Relaxed point defects in BSe (C2/m)

Each is one defect in a periodic cell, named by the atoms that it adds and removes. Nearby atoms may have rearranged, and its site needn't be the most stable one. Unless it was free, the lattice is the bulk crystal's, which may come from another functional.

One B vacancy (B35Se36, charge +1), loosely relaxed in r2SCAN+rVV10:
71
Lattice="0 -9.752 0 4.4261 -4.876 8.1681 -10.5219 -4.876 8.3277" pbc="T T T"
Se -0.319 -6.45 2.517
Se -0.319 -3.275 2.499
Se -0.331 -9.735 2.572
B 0.833 -4.855 3.24
B 0.721 -11.416 3.259
B 0.73 -8.048 3.272
B -3.916 -11.393 4.979
B -3.918 -8.147 4.982
B -3.902 -4.902 4.978
Se 0.737 -11.373 5.308
B 2.023 -9.745 5.324
Se 0.757 -8.106 5.321
Se 0.765 -4.865 5.316
Se -6.669 -9.778 5.409
Se -6.652 -6.521 5.407
Se -6.642 -3.284 5.409
Se -2.806 -13.015 5.686
B 2.013 -12.996 5.677
Se -2.806 -9.765 5.685
Se -2.802 -6.522 5.69
B 2.034 -6.471 5.673
B -5.411 -11.4 5.758
B -5.419 -8.155 5.763
B -5.398 -4.9 5.759
Se 2.767 -9.745 7.257
B 3.977 -8.013 7.448
B 3.964 -11.451 7.466
B -3.629 -13.019 7.643
B -3.631 -9.767 7.643
B -3.629 -6.519 7.645
B 3.829 -4.845 7.582
Se 2.527 -12.968 7.695
Se 2.549 -6.502 7.681
Se -4.934 -11.397 7.778
Se -4.938 -8.147 7.782
Se -4.931 -4.897 7.783
Se -1.141 -14.641 8.724
Se -1.141 -11.388 8.723
Se -1.14 -8.138 8.723
Se -8.604 -9.734 8.79
Se -8.599 -13.019 8.894
B -2.445 -13.018 8.857
B -9.911 -11.366 8.936
B -2.446 -9.767 8.855
B -9.891 -8.102 8.919
B -2.446 -6.52 8.859
Se -8.6 -6.437 8.887
B -9.951 -14.606 8.974
B -0.659 -14.635 10.741
B -0.656 -11.385 10.739
B -0.657 -8.134 10.74
Se -3.274 -13.02 10.811
Se -3.269 -9.769 10.812
B -8.178 -9.731 10.812
Se -3.272 -6.517 10.813
B -8.251 -12.986 10.936
B -8.254 -6.488 10.922
Se 0.593 -16.261 11.085
Se 0.59 -13.011 11.09
Se 0.595 -9.762 11.08
Se -6.925 -11.365 11.159
Se -6.934 -8.093 11.166
B -2.16 -14.64 11.514
B -2.16 -11.39 11.513
B -2.154 -8.138 11.514
Se -7.29 -14.613 11.837
B -7.015 -11.428 13.179
B -7.042 -8.1 13.191
Se -5.604 -16.667 14.003
Se -5.637 -12.629 13.954
Se -5.786 -9.681 13.987

One B vacancy (B35Se36, charge -3), relaxed in r2SCAN+rVV10:
71
Lattice="0 -9.752 0 4.4261 -4.876 8.1681 -10.5219 -4.876 8.3277" pbc="T T T"
Se -0.217 -6.511 2.512
Se -0.227 -3.247 2.535
Se -0.431 -9.762 2.774
B 0.823 -11.314 3.219
B 0.822 -8.193 3.195
B 0.875 -4.873 3.248
B -3.93 -11.373 4.999
B -3.931 -8.133 5.002
B -3.942 -4.879 4.999
Se 0.812 -11.404 5.318
Se 0.818 -8.126 5.303
Se 0.814 -4.885 5.328
Se -6.685 -9.756 5.426
Se -6.695 -6.508 5.425
Se -6.69 -3.253 5.426
Se -2.82 -13.006 5.693
B 2.064 -13.001 5.695
B 2.046 -9.768 5.652
Se -2.811 -9.75 5.706
Se -2.818 -6.5 5.691
B 2.059 -6.527 5.693
B -5.426 -11.385 5.771
B -5.429 -8.134 5.772
B -5.437 -4.884 5.77
B 3.885 -11.38 7.547
B 3.818 -4.885 7.526
B -3.643 -9.75 7.649
B 3.868 -8.133 7.562
B -3.644 -13.005 7.651
Se 2.591 -13.048 7.691
Se 2.565 -9.766 7.669
B -3.644 -6.502 7.651
Se 2.569 -6.477 7.698
Se -4.947 -11.381 7.798
Se -4.947 -8.133 7.796
Se -4.948 -4.88 7.794
Se -1.155 -14.624 8.73
Se -8.509 -12.919 8.721
Se -1.156 -11.369 8.731
Se -1.152 -8.123 8.727
Se -8.559 -6.539 8.741
Se -8.624 -9.735 8.807
B -2.457 -13.003 8.87
B -9.848 -11.387 8.886
B -2.458 -9.754 8.87
B -9.865 -8.099 8.9
B -2.455 -6.499 8.868
B -8.208 -13.028 10.725
B -8.211 -6.465 10.734
B -0.665 -14.619 10.754
Se -3.279 -13.005 10.827
B -0.671 -11.371 10.755
Se -3.281 -9.756 10.83
B -8.142 -9.738 10.817
B -0.673 -8.116 10.754
Se -3.276 -6.499 10.824
Se 0.59 -16.249 11.094
Se -6.926 -14.623 11.125
Se 0.594 -12.995 11.095
Se 0.585 -9.747 11.096
Se -6.927 -11.385 11.18
Se -6.918 -8.098 11.173
B -2.16 -14.626 11.523
B -2.165 -11.373 11.523
B -2.164 -8.126 11.525
B -6.986 -14.636 13.193
B -6.98 -11.375 13.228
B -6.978 -8.142 13.218
Se -5.864 -16.251 13.902
Se -5.872 -13.009 13.915
Se -5.874 -9.751 13.961

One B vacancy (B35Se36, charge -2, atomic moments summing to 0.6 μB), relaxed in r2SCAN+rVV10:
71
Lattice="0 -9.752 0 4.4261 -4.876 8.1681 -10.5219 -4.876 8.3277" pbc="T T T"
Se -0.223 -6.512 2.518
Se -0.224 -3.246 2.526
Se -0.424 -9.757 2.766
B 0.828 -11.319 3.216
B 0.823 -8.188 3.201
B 0.873 -4.874 3.239
B -3.932 -11.375 5.001
B -3.932 -8.135 5.003
B -3.941 -4.879 5.003
Se 0.813 -11.403 5.314
Se 0.817 -8.12 5.31
Se 0.813 -4.885 5.32
Se -6.687 -9.758 5.43
Se -6.693 -6.511 5.429
Se -6.692 -3.256 5.429
Se -2.82 -13.002 5.701
B 2.062 -13.005 5.68
Se -2.81 -9.751 5.709
B 2.046 -9.762 5.65
Se -2.82 -6.5 5.702
B 2.063 -6.521 5.681
B -5.43 -11.386 5.776
B -5.43 -8.135 5.778
B -5.439 -4.885 5.776
B 3.88 -11.375 7.549
B 3.786 -4.874 7.483
B 3.882 -8.129 7.552
B -3.646 -13.003 7.656
Se 2.567 -13.011 7.694
B -3.642 -9.752 7.651
Se 2.563 -9.756 7.668
B -3.648 -6.502 7.657
Se 2.573 -6.501 7.704
Se -4.951 -11.381 7.797
Se -4.955 -8.134 7.8
Se -4.959 -4.881 7.798
Se -1.149 -14.623 8.736
Se -8.531 -12.934 8.724
Se -1.149 -11.371 8.737
Se -1.149 -8.122 8.736
Se -8.532 -6.557 8.732
Se -8.63 -9.747 8.798
B -2.459 -13.002 8.873
B -9.856 -11.396 8.893
B -2.461 -9.751 8.873
B -9.853 -8.101 8.896
B -2.46 -6.501 8.872
B -8.208 -13.028 10.729
B -8.203 -6.469 10.738
B -0.663 -14.618 10.758
Se -3.279 -13.004 10.828
B -0.668 -11.371 10.759
Se -3.283 -9.753 10.828
B -8.144 -9.744 10.809
B -0.669 -8.115 10.759
Se -3.279 -6.5 10.828
Se 0.592 -16.248 11.1
Se -6.923 -14.623 11.123
Se 0.596 -12.995 11.102
Se 0.586 -9.745 11.104
Se -6.923 -11.386 11.17
Se -6.917 -8.106 11.168
B -2.158 -14.624 11.532
B -2.162 -11.374 11.533
B -2.163 -8.124 11.532
B -6.988 -14.632 13.187
B -6.974 -11.374 13.216
B -6.973 -8.138 13.215
Se -5.865 -16.248 13.903
Se -5.865 -13.006 13.905
Se -5.849 -9.75 13.941

One Se vacancy (B36Se35, charge +2), loosely relaxed in r2SCAN+rVV10:
71
Lattice="0 -9.752 0 4.4261 -4.876 8.1681 -10.5219 -4.876 8.3277" pbc="T T T"
Se -0.228 -6.567 2.545
Se -0.226 -3.194 2.551
B 0.861 -4.878 3.302
B 1.057 -11.659 3.379
B 1.058 -7.845 3.371
B -3.937 -11.38 4.998
B -3.937 -8.13 4.997
B -3.932 -4.879 4.995
Se 0.76 -11.374 5.32
Se 0.762 -8.143 5.311
Se -6.689 -9.758 5.42
Se -6.683 -6.508 5.42
Se 0.741 -4.887 5.352
Se -6.682 -3.255 5.42
Se -2.822 -13.002 5.696
B 2.029 -13.047 5.702
Se -2.825 -9.75 5.699
B 2.043 -9.759 5.659
Se -2.822 -6.501 5.696
B 2.031 -6.479 5.703
B -5.436 -11.382 5.77
B -5.437 -8.137 5.769
B -5.434 -4.884 5.765
B 3.815 -11.376 7.548
B 3.815 -8.128 7.545
B 3.786 -4.882 7.539
B -3.645 -13.001 7.651
Se 2.51 -13.009 7.725
B -3.647 -9.752 7.651
Se 2.5 -9.757 7.684
B -3.644 -6.504 7.651
Se 2.515 -6.504 7.719
Se -4.949 -11.382 7.791
Se -4.95 -8.131 7.789
Se -4.947 -4.881 7.783
B -9.711 -14.622 8.508
Se -1.154 -14.623 8.73
Se -8.587 -12.982 8.745
Se -1.156 -11.373 8.729
Se -1.155 -8.123 8.728
Se -8.634 -9.745 8.793
Se -8.596 -6.515 8.764
B -2.459 -13.004 8.86
B -9.938 -11.375 8.913
B -2.46 -9.751 8.858
B -9.946 -8.128 8.917
B -2.457 -6.501 8.859
B -0.667 -14.619 10.749
B -0.662 -11.37 10.748
B -0.664 -8.117 10.747
B -8.139 -13.084 10.785
Se -3.275 -13.001 10.816
Se -3.276 -9.752 10.818
B -8.175 -9.745 10.804
Se -3.273 -6.502 10.815
B -8.148 -6.401 10.787
Se 0.583 -16.242 11.104
Se 0.585 -13 11.103
Se 0.586 -9.744 11.102
Se -6.85 -14.622 11.154
Se -6.929 -11.375 11.164
Se -6.937 -8.11 11.161
B -2.166 -14.622 11.525
B -2.165 -11.375 11.524
B -2.166 -8.12 11.525
B -6.978 -14.632 13.23
B -7.001 -11.398 13.241
B -7.002 -8.118 13.238
Se -5.871 -16.257 13.927
Se -5.868 -13.001 13.926
Se -5.867 -9.751 13.875

One Se vacancy (B36Se35, charge -2), loosely relaxed in r2SCAN+rVV10:
71
Lattice="0 -9.752 0 4.4261 -4.876 8.1681 -10.5219 -4.876 8.3277" pbc="T T T"
Se -0.251 -6.437 2.525
Se -0.237 -3.259 2.507
Se -0.316 -9.731 2.581
B 0.792 -11.392 3.295
B 0.775 -8.052 3.302
B 0.9 -4.845 3.267
B -3.956 -11.404 5.013
B -3.956 -8.151 5.014
B -3.941 -4.902 5.011
B 2.129 -9.733 5.25
Se 0.868 -4.857 5.341
Se 0.764 -11.38 5.35
Se -6.713 -9.781 5.443
Se 0.76 -8.092 5.364
Se -6.707 -6.524 5.449
Se -6.703 -3.292 5.45
Se -2.829 -13.023 5.715
B 2.104 -12.954 5.689
Se -2.841 -9.774 5.716
Se -2.828 -6.526 5.716
B 2.101 -6.52 5.683
B -5.454 -11.412 5.782
B -5.454 -8.156 5.783
B -5.436 -4.91 5.776
Se 2.705 -9.739 7.326
B 4.013 -11.37 7.44
B 4.019 -8.09 7.425
B 3.887 -4.857 7.557
B -3.657 -13.025 7.671
Se 2.614 -12.959 7.706
B -3.661 -9.777 7.672
B -3.658 -6.525 7.671
Se 2.614 -6.519 7.697
Se -4.97 -11.406 7.803
Se -4.967 -8.156 7.803
Se -4.964 -4.903 7.804
Se -1.17 -14.644 8.752
Se -1.169 -11.396 8.751
Se -8.549 -9.728 8.836
Se -1.173 -8.147 8.756
B -2.48 -13.022 8.896
B -9.865 -11.357 8.923
B -2.483 -9.777 8.896
B -9.842 -8.097 8.901
B -2.48 -6.525 8.896
Se -8.559 -6.43 8.947
B -9.898 -14.607 8.954
Se -8.57 -13.021 8.955
B -0.693 -14.641 10.774
Se -3.314 -13.029 10.847
B -0.699 -11.391 10.773
Se -3.316 -9.773 10.849
B -0.697 -8.142 10.776
Se -3.311 -6.522 10.846
B -8.104 -9.722 10.861
B -8.135 -16.094 11.046
Se 0.563 -16.271 11.115
B -8.163 -13.106 11.058
Se 0.564 -13.015 11.117
Se 0.565 -9.769 11.108
Se -6.917 -11.419 11.233
Se -6.904 -8.036 11.236
B -2.19 -14.648 11.547
B -2.194 -11.395 11.552
B -2.193 -8.148 11.552
B -7.808 -14.604 11.869
B -6.902 -11.388 13.274
B -6.898 -8.079 13.278
Se -5.622 -16.379 13.934
Se -5.64 -12.849 13.916
Se -5.867 -9.737 13.912

One Se vacancy (B36Se35, charge -4, atomic moments summing to 1 μB), loosely relaxed in r2SCAN+rVV10:
71
Lattice="0 -9.752 0 4.4261 -4.876 8.1681 -10.5219 -4.876 8.3277" pbc="T T T"
Se -0.361 -6.551 2.552
Se -0.361 -3.206 2.56
B 0.686 -4.873 3.222
B 1.124 -10.559 3.46
B 1.108 -8.889 3.459
B -3.907 -11.363 4.953
B -3.907 -8.154 4.954
B -3.896 -4.889 4.964
Se 0.841 -11.343 5.343
Se 0.847 -8.145 5.347
Se 0.759 -4.876 5.311
Se -6.674 -9.763 5.396
Se -6.652 -6.52 5.376
Se -6.647 -3.267 5.378
Se -2.785 -9.755 5.634
Se -2.795 -13.025 5.677
B 2.058 -13.037 5.652
B -5.396 -11.382 5.726
B 2.099 -9.747 5.71
B -5.394 -8.151 5.723
Se -2.788 -6.494 5.665
B 2.059 -6.464 5.664
B -5.396 -4.897 5.727
B -3.605 -13.033 7.617
B 3.792 -11.408 7.604
B -3.595 -9.754 7.611
B 3.788 -8.088 7.612
B -3.605 -6.509 7.61
Se 2.408 -12.978 7.731
Se -4.91 -11.371 7.746
Se 2.547 -9.755 7.745
Se 2.404 -6.528 7.746
Se -4.906 -4.898 7.744
Se -4.9 -8.161 7.769
B 3.512 -4.89 8.142
Se -1.135 -14.619 8.681
Se -1.111 -11.393 8.695
Se -1.113 -8.118 8.691
B -9.96 -14.632 8.766
Se -8.713 -13.039 8.816
B -2.426 -13.017 8.835
Se -8.749 -9.741 8.827
B -2.41 -9.746 8.827
Se -8.705 -6.45 8.821
B -2.424 -6.508 8.835
B -10.033 -11.41 9.015
B -10.034 -8.085 9.024
B -0.639 -14.624 10.734
B -0.626 -11.388 10.715
B -0.629 -8.123 10.712
B -8.186 -16.109 10.831
B -8.198 -13.109 10.831
Se -3.251 -13.012 10.809
Se -3.239 -9.753 10.756
B -8.305 -9.734 10.84
Se -3.257 -6.525 10.786
Se 0.624 -16.245 11.062
Se -6.682 -14.607 11.138
Se 0.643 -13.018 11.056
Se 0.629 -9.754 11.052
Se -7.068 -8.062 11.146
Se -7.075 -11.405 11.153
B -2.132 -14.623 11.492
B -2.121 -11.403 11.48
B -2.133 -8.129 11.467
B -6.913 -14.62 13.247
B -6.959 -11.303 13.225
B -6.961 -8.178 13.211
Se -5.679 -9.729 13.511
Se -5.869 -16.284 13.979
Se -5.878 -12.945 13.986

One Se vacancy (B36Se35, charge +1, atomic moments summing to 0.5 μB), relaxed in r2SCAN+rVV10:
71
Lattice="0 -9.752 0 4.4261 -4.876 8.1681 -10.5219 -4.876 8.3277" pbc="T T T"
Se -0.243 -6.564 2.55
Se -0.25 -3.2 2.553
B 0.985 -11.559 3.328
B 1.005 -7.924 3.331
B 0.863 -4.872 3.281
B -3.935 -11.379 4.994
B -3.936 -8.131 4.994
B -3.933 -4.879 4.993
Se 0.76 -11.373 5.312
Se 0.767 -8.143 5.306
Se 0.754 -4.884 5.338
Se -6.686 -9.759 5.417
Se -6.683 -6.508 5.414
Se -6.681 -3.257 5.414
Se -2.825 -13.001 5.7
B 2.025 -13.026 5.686
B 2.035 -9.761 5.658
Se -2.825 -9.75 5.701
Se -2.826 -6.501 5.699
B 2.03 -6.492 5.686
B -5.433 -11.384 5.767
B -5.434 -8.136 5.767
B -5.432 -4.885 5.764
B 3.816 -11.38 7.547
B 3.817 -8.127 7.545
B 3.806 -4.886 7.549
B -3.638 -13.002 7.656
Se 2.516 -13.014 7.714
B -3.638 -9.752 7.656
Se 2.507 -9.757 7.683
B -3.639 -6.502 7.656
Se 2.52 -6.503 7.706
Se -4.943 -11.382 7.786
Se -4.944 -8.131 7.787
Se -4.944 -4.88 7.782
B -9.74 -14.631 8.607
Se -1.148 -14.622 8.73
Se -1.146 -11.373 8.727
Se -1.147 -8.12 8.726
Se -8.595 -12.979 8.762
Se -8.645 -9.748 8.805
Se -8.599 -6.526 8.782
B -2.454 -13.002 8.869
B -9.948 -11.381 8.923
B -2.451 -9.751 8.868
B -9.954 -8.127 8.927
B -2.453 -6.5 8.869
B -0.658 -11.369 10.747
B -0.659 -8.115 10.747
B -0.664 -14.618 10.75
B -8.133 -13.06 10.793
Se -3.278 -13.002 10.823
Se -3.273 -9.752 10.822
B -8.16 -9.744 10.819
Se -3.279 -6.502 10.822
B -8.146 -6.434 10.799
Se 0.591 -16.241 11.098
Se 0.591 -12.998 11.099
Se 0.591 -9.743 11.097
Se -6.859 -14.626 11.154
Se -6.897 -11.367 11.159
Se -6.892 -8.128 11.164
B -2.163 -14.623 11.522
B -2.159 -11.374 11.519
B -2.16 -8.12 11.52
B -6.987 -14.633 13.224
B -7 -11.389 13.226
B -7.003 -8.122 13.225
Se -5.876 -16.254 13.924
Se -5.875 -13.002 13.922
Se -5.876 -9.747 13.891

One Se vacancy (B36Se35, charge -1, atomic moments summing to 0.7 μB), loosely relaxed in r2SCAN+rVV10:
71
Lattice="0 -9.752 0 4.4261 -4.876 8.1681 -10.5219 -4.876 8.3277" pbc="T T T"
Se -0.253 -6.446 2.519
Se -0.254 -3.271 2.514
Se -0.315 -9.735 2.592
B 0.782 -11.398 3.29
B 0.782 -8.062 3.296
B 0.893 -4.853 3.264
B -3.948 -11.4 5.009
B -3.948 -8.152 5.011
B -3.939 -4.899 5.008
B 2.112 -9.74 5.248
Se 0.756 -11.383 5.347
Se 0.847 -4.859 5.339
Se -6.698 -9.779 5.442
Se 0.758 -8.098 5.359
Se -6.688 -6.523 5.447
Se -6.688 -3.286 5.445
Se -2.831 -13.02 5.717
B 2.082 -12.966 5.689
Se -2.836 -9.773 5.718
Se -2.832 -6.523 5.717
B 2.078 -6.512 5.688
B -5.444 -11.408 5.784
B -5.443 -8.156 5.787
B -5.431 -4.905 5.786
Se 2.728 -9.737 7.302
B 3.998 -11.388 7.463
B 4.01 -8.071 7.46
B 3.878 -4.856 7.576
B -3.654 -13.025 7.674
Se 2.593 -12.962 7.702
B -3.657 -9.769 7.673
B -3.653 -6.523 7.674
Se 2.598 -6.517 7.699
Se -4.961 -11.402 7.803
Se -4.968 -8.15 7.81
Se -4.96 -4.903 7.813
Se -1.16 -14.645 8.75
Se -1.168 -11.39 8.754
Se -8.554 -9.731 8.824
Se -1.162 -8.145 8.754
Se -8.565 -13.03 8.949
B -2.47 -13.024 8.89
B -9.86 -11.365 8.932
B -2.477 -9.77 8.894
B -9.841 -8.095 8.928
B -2.47 -6.524 8.892
Se -8.562 -6.425 8.948
B -9.909 -14.609 8.974
B -0.683 -14.639 10.772
Se -3.305 -13.027 10.839
B -0.69 -11.391 10.774
Se -3.307 -9.773 10.847
B -8.115 -9.725 10.85
B -0.689 -8.136 10.775
Se -3.302 -6.515 10.842
B -8.147 -16.101 11.031
B -8.15 -13.109 11.043
Se 0.573 -16.267 11.112
Se 0.573 -13.014 11.113
Se 0.568 -9.765 11.104
Se -6.904 -11.413 11.219
Se -6.905 -8.042 11.22
B -2.18 -14.644 11.545
B -2.187 -11.395 11.549
B -2.187 -8.143 11.547
B -7.819 -14.607 11.876
B -6.939 -11.405 13.25
B -6.935 -8.067 13.25
Se -5.637 -16.405 13.939
Se -5.647 -12.816 13.938
Se -5.848 -9.735 13.946

One Se vacancy (B36Se35, charge -3, atomic moments summing to 0.5 μB), relaxed in r2SCAN+rVV10:
71
Lattice="0 -9.752 0 4.4261 -4.876 8.1681 -10.5219 -4.876 8.3277" pbc="T T T"
Se -0.35 -6.581 2.564
Se -0.37 -3.239 2.561
B 0.692 -4.891 3.23
B 1.114 -10.54 3.451
B 1.108 -8.866 3.453
B -3.91 -4.885 4.944
B -3.906 -11.384 4.954
B -3.909 -8.139 4.951
Se 0.844 -11.334 5.335
Se 0.864 -8.144 5.35
Se 0.768 -4.877 5.319
Se -6.664 -9.768 5.385
Se -6.667 -6.514 5.383
Se -6.664 -3.266 5.384
Se -2.78 -9.755 5.648
Se -2.793 -13.009 5.655
B 2.06 -13.034 5.65
B -5.402 -11.396 5.727
B 2.109 -9.748 5.727
B -5.404 -8.143 5.726
Se -2.793 -6.508 5.657
B 2.072 -6.461 5.67
B -5.404 -4.891 5.723
B -3.611 -13.008 7.613
B 3.796 -11.414 7.612
B -3.599 -9.76 7.607
B 3.796 -8.085 7.616
B -3.609 -6.514 7.612
Se 2.408 -12.982 7.733
Se 2.557 -9.754 7.747
Se -4.915 -8.145 7.75
Se 2.413 -6.525 7.749
Se -4.921 -4.89 7.745
Se -4.918 -11.39 7.753
B 3.522 -4.887 8.145
B -9.942 -14.63 8.74
Se -1.122 -14.63 8.695
Se -1.11 -11.381 8.688
Se -1.112 -8.125 8.689
Se -8.696 -13.037 8.811
B -2.428 -13.005 8.834
B -2.418 -9.757 8.83
Se -8.746 -9.749 8.834
Se -8.699 -6.458 8.819
B -2.428 -6.514 8.834
B -10.026 -11.422 9.018
B -10.03 -8.092 9.027
B -0.647 -14.627 10.719
B -0.637 -11.374 10.713
B -0.633 -8.127 10.715
B -8.197 -16.106 10.83
B -8.184 -13.103 10.831
Se -3.259 -13.004 10.79
Se -3.26 -9.76 10.767
B -8.3 -9.741 10.845
Se -3.262 -6.519 10.79
Se 0.632 -9.754 11.047
Se 0.623 -16.247 11.056
Se -6.685 -14.608 11.147
Se 0.62 -13.008 11.054
Se -7.075 -8.06 11.148
Se -7.057 -11.401 11.153
B -2.145 -14.634 11.485
B -2.136 -11.378 11.482
B -2.132 -8.134 11.482
B -6.946 -11.301 13.228
B -6.956 -8.176 13.213
B -6.906 -14.619 13.255
Se -5.667 -9.725 13.51
Se -5.865 -16.283 13.987
Se -5.867 -12.946 13.99

One interstitial B atom (B37Se36, charge +1), loosely relaxed in r2SCAN+rVV10:
73
Lattice="0 -9.752 0 4.4261 -4.876 8.1681 -10.5219 -4.876 8.3277" pbc="T T T"
Se -0.412 -9.63 2.547
Se -0.461 -6.225 2.482
Se -0.107 -3.006 2.513
B 0.968 -11.046 3.239
B 0.821 -4.737 3.234
B 0.497 -7.861 3.276
B -3.88 -11.445 5.043
B -3.871 -8.196 5.046
B -3.87 -4.939 5.038
Se 0.786 -11.259 5.268
Se 0.655 -8.012 5.347
Se 0.732 -4.762 5.3
B 2.022 -9.615 5.399
Se -6.62 -9.822 5.466
Se -6.621 -6.572 5.472
Se -6.63 -3.326 5.48
B 2.015 -12.919 5.634
Se -2.76 -13.06 5.742
Se -2.759 -6.562 5.74
B 1.969 -6.415 5.656
B -5.375 -11.454 5.822
Se -2.763 -9.819 5.75
B -5.369 -8.198 5.819
B -5.37 -4.95 5.81
B 3.791 -11.285 7.488
Se 2.55 -9.633 7.469
B 3.858 -8.01 7.487
B 3.765 -4.785 7.532
B -3.571 -13.064 7.699
Se 2.464 -12.899 7.656
B -3.585 -9.82 7.705
B -3.565 -6.573 7.698
Se 2.49 -6.427 7.666
Se -4.889 -11.452 7.843
Se -4.887 -8.194 7.84
Se -4.868 -4.951 7.823
Se -1.071 -14.691 8.769
Se -1.085 -11.431 8.78
Se -8.643 -9.668 8.766
Se -1.079 -8.198 8.785
Se -8.612 -6.328 8.76
B -10.027 -14.502 8.932
B -2.379 -13.069 8.905
Se -8.751 -12.897 8.92
B -10.032 -11.241 8.915
B -2.399 -9.817 8.917
B -9.885 -8.004 8.87
B -2.372 -6.573 8.904
B -7.93 -6.361 10.726
B -0.588 -14.683 10.792
B -0.599 -11.426 10.799
B -8.213 -9.722 10.793
B -0.606 -8.188 10.805
Se -3.188 -13.064 10.863
Se -3.227 -9.824 10.871
Se -3.165 -6.583 10.862
Se -6.187 -14.817 11.006
B -8.507 -12.941 10.992
Se 0.646 -16.317 11.147
Se 0.646 -9.798 11.143
Se -6.919 -8.13 11.134
Se 0.651 -13.052 11.15
Se -7.055 -11.407 11.169
B -2.081 -14.69 11.57
B -2.096 -11.431 11.577
B -2.097 -8.208 11.583
B -8.013 -14.458 11.675
B -6.777 -14.591 13.059
B -7.062 -11.304 13.197
B -7.008 -8.078 13.196
Se -5.848 -12.895 13.844
Se -5.857 -16.219 13.91
Se -5.916 -9.694 13.909

One interstitial B atom (B37Se36, charge +3), relaxed in r2SCAN+rVV10:
73
Lattice="0 -9.752 0 4.4261 -4.876 8.1681 -10.5219 -4.876 8.3277" pbc="T T T"
Se -0.061 -9.742 2.53
Se -0.06 -6.496 2.527
Se -0.055 -3.249 2.535
B 1.052 -11.364 3.239
B 1.056 -8.108 3.231
B 1.058 -4.875 3.231
B -4.068 -8.132 5.06
B -4.069 -4.883 5.061
B -4.099 -11.38 5.161
Se 0.936 -11.376 5.299
Se 0.949 -8.121 5.289
Se 0.951 -4.881 5.288
Se -6.871 -9.746 5.508
Se -6.817 -6.517 5.468
Se -6.88 -3.285 5.521
B 2.187 -13.002 5.65
B 2.203 -6.503 5.623
B -5.693 -11.391 5.691
B 2.185 -9.753 5.652
Se -2.965 -12.993 5.773
Se -2.961 -9.763 5.776
B -5.56 -8.134 5.834
Se -2.943 -6.504 5.758
B -5.562 -4.9 5.836
B 3.971 -11.371 7.54
B 3.976 -8.123 7.546
B 3.976 -4.864 7.542
Se 2.682 -6.497 7.649
B -3.734 -13.049 7.712
Se 2.668 -13.001 7.672
B -3.737 -9.715 7.714
Se 2.671 -9.748 7.673
B -3.773 -6.508 7.706
Se -5.08 -8.136 7.854
Se -5.079 -4.89 7.854
Se -4.982 -11.392 8.066
Se -8.475 -12.996 8.747
Se -1.22 -11.374 8.748
Se -8.474 -9.738 8.743
Se -1.268 -14.638 8.808
Se -1.275 -8.114 8.817
Se -8.47 -6.49 8.764
B -9.78 -14.629 8.905
B -2.52 -13.004 8.87
B -9.782 -11.371 8.904
B -2.527 -9.76 8.883
B -9.777 -8.111 8.907
B -2.591 -6.505 8.924
B -4.898 -11.386 10.208
B -7.979 -13.056 10.741
B -7.98 -9.667 10.737
B -0.856 -14.556 10.818
Se -3.447 -12.895 10.767
B -0.763 -11.368 10.793
Se -3.465 -9.886 10.777
B -0.849 -8.177 10.826
B -7.978 -6.485 10.774
Se -3.441 -6.507 10.891
Se -6.722 -14.625 11.145
Se -6.72 -8.1 11.143
Se 0.464 -13.005 11.163
Se -6.774 -11.368 11.159
Se 0.467 -9.736 11.164
Se 0.307 -16.242 11.259
B -2.256 -11.383 11.576
B -2.315 -14.762 11.659
B -2.302 -7.98 11.673
B -6.836 -14.627 13.208
B -6.837 -8.121 13.205
B -6.764 -11.374 13.259
Se -5.733 -16.246 13.908
Se -5.701 -13.014 13.915
Se -5.7 -9.726 13.91

One interstitial B atom (B37Se36, charge -1), loosely relaxed in r2SCAN+rVV10:
73
Lattice="0 -9.752 0 4.4261 -4.876 8.1681 -10.5219 -4.876 8.3277" pbc="T T T"
B 0.35 -6.592 0.644
Se -0.366 -9.751 2.608
Se -0.373 -6.508 2.607
Se -0.332 -3.251 2.57
B 0.857 -8.125 3.102
B 0.77 -11.363 3.264
B 0.764 -4.887 3.265
B -3.859 -11.37 5.009
B -3.867 -8.126 5.003
B -3.86 -4.88 5.009
Se 0.757 -8.138 5.191
Se 0.674 -11.382 5.321
Se 0.668 -4.899 5.323
Se -6.62 -9.757 5.442
Se -6.621 -6.502 5.443
Se -6.6 -3.254 5.428
Se -2.742 -12.998 5.698
B 1.897 -13.019 5.678
B 1.934 -9.761 5.664
Se -2.734 -9.738 5.691
Se -2.735 -6.504 5.69
B 1.934 -6.517 5.673
B -5.352 -11.377 5.79
B -5.363 -8.132 5.782
B -5.353 -4.886 5.79
B 3.612 -11.377 7.604
B -3.537 -9.737 7.641
B 3.706 -8.134 7.589
B -3.538 -6.509 7.641
B 3.62 -4.891 7.602
B -3.549 -12.998 7.654
Se 2.31 -13.014 7.698
Se 2.358 -9.737 7.684
Se 2.361 -6.54 7.692
Se -4.826 -11.353 7.802
Se -4.864 -8.129 7.797
Se -4.828 -4.9 7.802
Se -7.524 -12.992 8.594
Se -1.075 -11.367 8.749
Se -1.064 -8.116 8.744
Se -1.076 -14.62 8.751
Se -8.782 -9.815 8.799
Se -8.784 -6.434 8.799
B -9.435 -13 8.948
B -2.378 -12.998 8.877
B -2.372 -9.739 8.872
B -10.034 -8.131 8.943
B -2.372 -6.504 8.872
B -10.157 -14.537 8.96
B -8.078 -12.995 10.671
B -0.6 -14.614 10.768
Se -3.212 -13 10.832
B -0.601 -11.363 10.768
B -8.265 -9.765 10.808
Se -3.209 -9.746 10.827
B -0.59 -8.111 10.762
B -8.26 -6.477 10.806
Se -3.209 -6.499 10.828
Se 0.656 -16.239 11.115
Se 0.649 -12.991 11.112
Se 0.653 -9.741 11.115
Se -6.95 -14.658 11.218
Se -6.949 -11.335 11.225
Se -7.028 -8.124 11.17
B -2.097 -14.623 11.541
B -2.098 -11.368 11.541
B -2.088 -8.118 11.53
B -7.119 -8.136 13.248
B -7.077 -14.656 13.262
B -7.08 -11.364 13.266
Se -6.007 -16.276 13.996
Se -5.981 -13.005 13.966
Se -6.004 -9.737 14
